Relaxed structures from a DFT study of an adlayer of C6H6 on Ru/Si-terminated CsCl-type RuSi(110)

They can include metastable forms and reference structures, such as a clean host or a free molecule. Learned potentials proposed many of the starting structures, and made any amorphous part.

A slab (C30H30Ru56Si56), relaxed in rev-vdW-DF2 with the first 56 atoms held:
172
Lattice="14.3579 0 0 -4.786 11.8446 0 0 0 25" pbc="T T F"
Si 3.59 0 6
Si 10.768 0 6
Ru 1.196 0.846 6
Ru 8.375 0.846 6
Si 5.982 1.692 6
Si 13.161 1.692 6
Ru 3.59 2.538 6
Ru 10.768 2.538 6
Si 1.196 3.384 6
Si 8.375 3.384 6
Ru -1.196 4.23 6
Ru 5.982 4.23 6
Si 3.59 5.076 6
Si 10.768 5.076 6
Ru 1.196 5.922 6
Ru 8.375 5.922 6
Si -1.196 6.768 6
Si 5.982 6.768 6
Ru 3.59 7.614 6
Ru 10.768 7.614 6
Si 1.197 8.46 6
Si 8.375 8.46 6
Ru -1.196 9.306 6
Ru 5.982 9.306 6
Si -3.59 10.152 6
Si 3.59 10.152 6
Ru 1.197 10.999 6
Ru 8.375 10.999 6
Si 0 0 8.072
Si 7.179 0 8.072
Ru 4.786 0.846 8.072
Ru 11.965 0.846 8.072
Si 2.393 1.692 8.072
Si 9.572 1.692 8.072
Ru 0 2.538 8.072
Ru 7.179 2.538 8.072
Si 4.786 3.384 8.072
Si 11.965 3.384 8.072
Ru 2.393 4.23 8.072
Ru 9.572 4.23 8.072
Si 0 5.076 8.072
Si 7.179 5.076 8.072
Ru -2.393 5.922 8.072
Ru 4.786 5.922 8.072
Si 2.393 6.768 8.072
Si 9.572 6.768 8.072
Ru 0 7.614 8.072
Ru 7.179 7.614 8.072
Si -2.393 8.46 8.072
Si 4.786 8.46 8.072
Ru 2.393 9.306 8.072
Ru 9.572 9.306 8.072
Si 0 10.152 8.072
Si 7.179 10.152 8.072
Ru -2.393 10.999 8.072
Ru 4.786 10.999 8.072
Ru 10.767 7.617 9.992
Ru 8.401 0.843 10.125
Ru 3.557 2.515 10.107
Ru 10.787 2.533 10.144
Ru -1.203 4.225 10.112
Ru 5.947 4.196 10.095
Ru 1.234 5.86 10.133
Ru 8.352 5.863 10.051
Si 5.973 6.755 10.14
Ru 3.581 7.612 10.073
Si 1.201 8.477 10.145
Ru -1.182 9.371 10.06
Ru 5.949 9.356 10.12
Ru 1.222 11.025 10.075
Ru 8.37 11.011 10.123
Si 10.781 0.001 10.249
Ru 1.161 0.854 10.152
Si 5.963 1.695 10.184
Si 8.38 3.399 10.204
Si 3.594 5.052 10.213
Si 10.75 5.124 10.205
Si -1.224 6.814 10.175
Si 8.405 8.419 10.177
Si -3.576 10.112 10.21
Si 3.589 10.152 10.201
Si -1.21 11.823 10.211
Si 13.159 1.699 10.267
Si 1.183 3.377 10.261
Si 2.469 1.627 12.133
Ru 7.163 2.51 12.133
Ru 4.793 5.957 12.112
Ru 11.914 6.036 12.101
Ru 7.17 7.581 12.084
Ru 0.014 7.659 12.087
Ru 9.611 9.211 12.104
Ru 2.39 9.275 12.111
Ru 4.88 0.786 12.174
Si 9.54 1.767 12.155
Si 11.923 3.445 12.23
Ru 9.582 4.251 12.239
Si 7.192 5.117 12.194
Si -0.077 5.179 12.159
Si 2.379 6.772 12.237
Si -0.017 10.128 12.246
Si 7.246 10.063 12.172
Si -4.766 11.809 12.237
Si 2.424 11.796 12.207
Ru 11.993 0.746 12.297
Ru -0.07 2.679 12.301
Ru 2.419 4.139 12.313
Si 4.815 8.459 12.25
Ru -2.438 10.999 12.256
Ru 4.798 11.04 12.305
Si 4.82 3.519 12.581
Si 9.483 6.803 12.822
Si -2.292 8.444 12.81
H 6.765 2.549 13.919
C 5.583 2.76 14.19
C 5.066 1.336 14.297
C 9.868 0.084 14.45
C 9.155 4.755 14.374
H 8.042 4.873 14.442
C -2.082 10.484 14.403
C 11.134 0.813 14.467
C 0.779 2.625 14.461
C 2.04 3.358 14.47
H -0.968 10.422 14.481
H 3.995 1.271 14.557
H 10.857 6.043 14.601
C 9.739 6.149 14.612
C -2.592 9.055 14.605
H 10.642 9.1 14.597
C 12.331 0.099 14.706
H 8.952 0.643 14.665
H 0.81 1.556 14.669
H 11.099 1.881 14.686
C -0.426 3.332 14.686
C 2.027 4.76 14.69
C 5.087 10.527 14.676
H 2.941 2.809 14.753
H 13.243 0.648 14.941
H 13.022 2.781 14.922
H 2.968 5.262 14.921
H 4.14 10.028 14.891
C -0.39 4.726 15.012
C 0.798 5.418 15.013
C 6.309 9.869 15.034
C 7.501 10.552 15.042
C 5.844 0.566 15.284
H -1.325 5.226 15.277
H 0.812 6.48 15.267
H 6.284 8.809 15.297
H 8.429 10.05 15.323
H 1.03 11.316 15.269
H 9.475 2.767 15.389
H 2.179 0.563 15.482
C 5.839 3.43 15.493
C 9.488 3.851 15.51
H 5.744 4.516 15.592
C -2.49 11.326 15.566
C 9.344 6.685 15.946
C -2.162 8.503 15.92
H -1.948 7.438 16.051
H 9.183 7.754 16.111
C 6.465 1.218 16.314
C 6.301 2.643 16.501
C 9.572 4.389 16.758
C -2.515 10.752 16.8
C 9.316 5.802 16.976
C -2.162 9.354 16.976
H 6.993 0.644 17.08
H 6.553 3.079 17.47
H 9.725 3.74 17.624
H -2.721 11.362 17.683
H 9.105 6.144 17.993
H -1.918 8.996 17.979

A slab (C30H30Ru56Si56), relaxed in rev-vdW-DF2 with the first 56 atoms held:
172
Lattice="14.3579 0 0 -4.786 11.8446 0 0 0 25" pbc="T T F"
Si 3.59 0 6
Si 10.768 0 6
Ru 1.196 0.846 6
Ru 8.375 0.846 6
Si 5.982 1.692 6
Si 13.161 1.692 6
Ru 3.59 2.538 6
Ru 10.768 2.538 6
Si 1.196 3.384 6
Si 8.375 3.384 6
Ru -1.196 4.23 6
Ru 5.982 4.23 6
Si 3.59 5.076 6
Si 10.768 5.076 6
Ru 1.196 5.922 6
Ru 8.375 5.922 6
Si -1.196 6.768 6
Si 5.982 6.768 6
Ru 3.59 7.614 6
Ru 10.768 7.614 6
Si 1.197 8.46 6
Si 8.375 8.46 6
Ru -1.196 9.306 6
Ru 5.982 9.306 6
Si -3.59 10.152 6
Si 3.59 10.152 6
Ru 1.197 10.999 6
Ru 8.375 10.999 6
Si 0 0 8.072
Si 7.179 0 8.072
Ru 4.786 0.846 8.072
Ru 11.965 0.846 8.072
Si 2.393 1.692 8.072
Si 9.572 1.692 8.072
Ru 0 2.538 8.072
Ru 7.179 2.538 8.072
Si 4.786 3.384 8.072
Si 11.965 3.384 8.072
Ru 2.393 4.23 8.072
Ru 9.572 4.23 8.072
Si 0 5.076 8.072
Si 7.179 5.076 8.072
Ru -2.393 5.922 8.072
Ru 4.786 5.922 8.072
Si 2.393 6.768 8.072
Si 9.572 6.768 8.072
Ru 0 7.614 8.072
Ru 7.179 7.614 8.072
Si -2.393 8.46 8.072
Si 4.786 8.46 8.072
Ru 2.393 9.306 8.072
Ru 9.572 9.306 8.072
Si 0 10.152 8.072
Si 7.179 10.152 8.072
Ru -2.393 10.999 8.072
Ru 4.786 10.999 8.072
Ru 10.762 2.491 10.05
Ru 8.351 0.836 10.061
Ru 1.183 0.868 10.093
Ru 3.557 2.59 10.136
Ru -1.177 4.236 10.06
Ru 5.958 4.259 10.135
Ru 1.215 5.938 10.094
Ru 8.345 5.958 10.129
Ru 3.636 7.577 10.114
Ru 10.759 7.594 10.08
Ru -1.184 9.253 10.119
Ru 6.01 9.278 10.123
Ru 1.164 10.997 10.083
Ru 8.351 11.01 10.09
Si 3.581 0.008 10.186
Si 5.972 1.686 10.189
Si 13.139 1.703 10.202
Si 1.207 3.388 10.214
Si 8.387 3.37 10.173
Si 10.791 5.058 10.175
Si -1.2 6.778 10.211
Si 1.18 8.472 10.203
Si 8.383 8.472 10.206
Si -3.581 10.153 10.168
Si 3.574 10.174 10.159
Si 5.951 11.832 10.17
Si 3.591 5.066 10.264
Si 5.993 6.76 10.26
Ru 4.769 0.851 12.13
Ru -0.023 2.488 12.139
Ru 7.197 2.515 12.11
Ru 9.626 4.218 12.107
Si -0.08 5.049 12.141
Ru 11.966 5.902 12.132
Ru 2.412 9.333 12.092
Ru 9.617 9.306 12.113
Ru -2.38 10.992 12.113
Ru 4.749 11.032 12.104
Ru 11.983 0.828 12.18
Si 9.626 1.728 12.238
Si 7.253 5.021 12.199
Si 2.452 6.803 12.15
Si 9.596 6.767 12.221
Ru 0.091 7.564 12.234
Si 4.762 8.55 12.165
Si 7.207 10.193 12.238
Si 2.373 1.687 12.311
Si 4.766 3.361 12.258
Ru 2.267 4.308 12.26
Ru 4.833 5.923 12.313
Ru 7.156 7.63 12.302
Si -2.335 8.453 12.29
Si 0.003 10.142 12.306
Si -4.741 11.809 12.27
Si 2.358 11.842 12.306
Si 11.921 3.489 12.775
H -0.497 2.453 13.985
C 1.253 5.188 14.15
C 0.952 6.703 14.16
C 12.114 1.284 14.327
C 12.723 2.677 14.316
H 0.242 4.699 14.253
H 1.933 7.219 14.343
C 5.092 6.822 14.494
C 6.248 7.71 14.465
H 11.053 1.331 14.644
C 5.289 5.442 14.726
C 7.54 7.17 14.685
H 4.117 7.263 14.709
H 6.071 8.769 14.66
H 8.366 7.853 14.892
H 4.42 4.825 14.951
C 7.683 5.789 15.039
C 6.594 4.951 15.051
H 10.144 9.209 15.06
H -2.764 11.207 15.075
H 8.039 11.156 15.131
C 12.867 0.4 15.25
H 6.713 3.898 15.315
H 8.675 5.406 15.29
H 6.12 0.394 15.4
C 1.91 4.774 15.432
C 0.153 7.045 15.388
H -0.603 7.833 15.373
H 2.555 3.891 15.468
H 8.409 1.316 15.724
C 12.974 3.241 15.669
C 2.148 11.582 15.718
H 0.902 9.815 15.772
C 8.218 0.253 15.899
H -1.457 4.316 15.86
C -3.482 9.332 15.867
C 1.905 10.221 15.919
C -2.66 10.459 15.868
C 13.502 0.945 16.327
C 2.945 9.379 16.321
C 4.475 11.256 16.295
H 5.479 11.661 16.445
C 0.494 6.423 16.546
H 2.744 8.32 16.501
C 4.228 9.899 16.512
C 13.39 2.36 16.617
C 1.528 5.403 16.574
H 5.037 9.244 16.845
H 10.364 7.48 16.862
C -3.353 8.366 16.865
C -1.7 10.62 16.867
H -1.051 11.499 16.864
H 14.023 0.298 17.037
H 1.93 5.081 17.538
H -0.007 6.693 17.479
H -0.717 2.711 17.622
C -2.393 8.529 17.868
C -1.565 9.654 17.867
H -2.289 7.774 18.649
H -0.809 9.777 18.644

A slab (C30H30Ru56Si56), relaxed in rev-vdW-DF2 with the first 56 atoms held:
172
Lattice="14.3579 0 0 -4.786 11.8446 0 0 0 25" pbc="T T F"
Si 3.59 0 6
Si 10.768 0 6
Ru 1.196 0.846 6
Ru 8.375 0.846 6
Si 5.982 1.692 6
Si 13.161 1.692 6
Ru 3.59 2.538 6
Ru 10.768 2.538 6
Si 1.196 3.384 6
Si 8.375 3.384 6
Ru -1.196 4.23 6
Ru 5.982 4.23 6
Si 3.59 5.076 6
Si 10.768 5.076 6
Ru 1.196 5.922 6
Ru 8.375 5.922 6
Si -1.196 6.768 6
Si 5.982 6.768 6
Ru 3.59 7.614 6
Ru 10.768 7.614 6
Si 1.197 8.46 6
Si 8.375 8.46 6
Ru -1.196 9.306 6
Ru 5.982 9.306 6
Si -3.59 10.152 6
Si 3.59 10.152 6
Ru 1.197 10.999 6
Ru 8.375 10.999 6
Si 0 0 8.072
Si 7.179 0 8.072
Ru 4.786 0.846 8.072
Ru 11.965 0.846 8.072
Si 2.393 1.692 8.072
Si 9.572 1.692 8.072
Ru 0 2.538 8.072
Ru 7.179 2.538 8.072
Si 4.786 3.384 8.072
Si 11.965 3.384 8.072
Ru 2.393 4.23 8.072
Ru 9.572 4.23 8.072
Si 0 5.076 8.072
Si 7.179 5.076 8.072
Ru -2.393 5.922 8.072
Ru 4.786 5.922 8.072
Si 2.393 6.768 8.072
Si 9.572 6.768 8.072
Ru 0 7.614 8.072
Ru 7.179 7.614 8.072
Si -2.393 8.46 8.072
Si 4.786 8.46 8.072
Ru 2.393 9.306 8.072
Ru 9.572 9.306 8.072
Si 0 10.152 8.072
Si 7.179 10.152 8.072
Ru -2.393 10.999 8.072
Ru 4.786 10.999 8.072
Ru 6.007 4.3 10.044
Ru 1.23 0.787 10.11
Ru 8.386 0.827 10.121
Si 13.151 1.695 10.13
Ru 3.572 2.56 10.085
Ru 10.729 2.588 10.127
Ru -1.193 4.251 10.107
Ru 1.218 5.936 10.107
Ru 8.451 5.884 10.144
Ru 3.598 7.618 10.12
Ru 10.759 7.636 10.119
Ru -1.201 9.34 10.11
Ru 5.945 9.363 10.126
Ru 1.24 10.942 10.123
Ru 8.399 10.929 10.117
Si 10.752 0.001 10.2
Si 5.942 1.708 10.152
Si 1.189 3.388 10.185
Si 8.36 3.39 10.216
Si 3.621 5.059 10.225
Si 10.79 5.062 10.208
Si -1.152 6.766 10.194
Si 6.01 6.781 10.153
Si 8.39 8.45 10.181
Si 1.206 8.461 10.221
Si -3.599 10.148 10.243
Si -1.202 11.833 10.175
Si 3.594 10.161 10.25
Ru 4.767 0.802 12.089
Ru 11.993 0.839 12.07
Ru -0.019 2.464 12.075
Ru 7.039 2.561 12.096
Ru -2.383 5.977 12.139
Ru 7.193 7.624 12.087
Si 4.822 8.353 12.148
Si -2.386 8.454 12.115
Si 7.133 0.057 12.21
Si 2.39 1.693 12.175
Si 9.552 1.685 12.179
Ru 2.392 4.292 12.184
Si 7.119 5.066 12.177
Ru 4.784 5.917 12.214
Si 9.565 6.74 12.243
Si 2.339 6.782 12.177
Ru -0.053 7.678 12.215
Si -0.001 10.147 12.224
Si 7.171 10.167 12.225
Si 9.523 11.84 12.227
Si 11.979 3.327 12.261
Ru 9.58 4.178 12.34
Ru 2.482 9.292 12.289
Ru 9.597 9.281 12.317
Ru -2.451 10.965 12.294
Ru 4.734 11.043 12.311
Si 0.012 4.857 12.52
Si 4.679 3.108 12.771
H 2.788 4.503 13.934
H -1.855 5.957 13.924
C -0.72 5.583 14.133
C 3.894 4.034 14.257
C -0.001 6.904 14.339
C 9.43 3.566 14.407
C 9.409 5.016 14.381
C 4.753 5.278 14.373
C 3.335 9.264 14.443
C 4.552 10.067 14.445
H 8.391 3.176 14.461
H 5.824 5.021 14.491
H 1.082 6.736 14.525
C 10.521 9.217 14.461
C -2.688 10.118 14.455
H 10.408 5.433 14.614
H 5.5 9.552 14.617
H -1.713 9.674 14.642
H 3.419 8.198 14.656
H 10.72 8.163 14.675
C 9.233 9.749 14.724
C 2.096 9.9 14.688
C -2.88 11.495 14.714
C 4.464 11.457 14.712
H 10.165 0.167 14.923
H 2.781 0.276 14.9
H 8.414 9.061 14.942
H 1.228 9.274 14.872
C 0.609 0.129 15.081
C 7.994 0.18 15.102
C 9.097 11.126 15.089
C 2.058 11.274 15.08
H -0.994 3.696 15.325
H 7.818 6.377 15.349
H 0.486 1.181 15.352
H 7.962 1.223 15.423
C -0.969 4.788 15.368
C 8.458 5.491 15.432
H 8.111 11.505 15.366
H 1.106 11.724 15.367
C 3.441 3.44 15.541
C 4.358 6.151 15.481
C -0.574 7.615 15.501
H 3.192 2.376 15.596
C 10.134 3.115 15.643
H 4.822 7.137 15.565
H 10.842 2.284 15.713
H -0.38 8.68 15.659
C -1.25 5.485 16.496
C 3.587 5.681 16.505
C -1.208 6.931 16.497
C 3.242 4.278 16.59
C 8.656 4.839 16.615
C 9.641 3.756 16.741
H 3.343 6.332 17.348
H -1.491 4.965 17.426
H -1.578 7.47 17.373
H 2.855 3.893 17.536
H 8.127 5.165 17.514
H 9.951 3.455 17.745
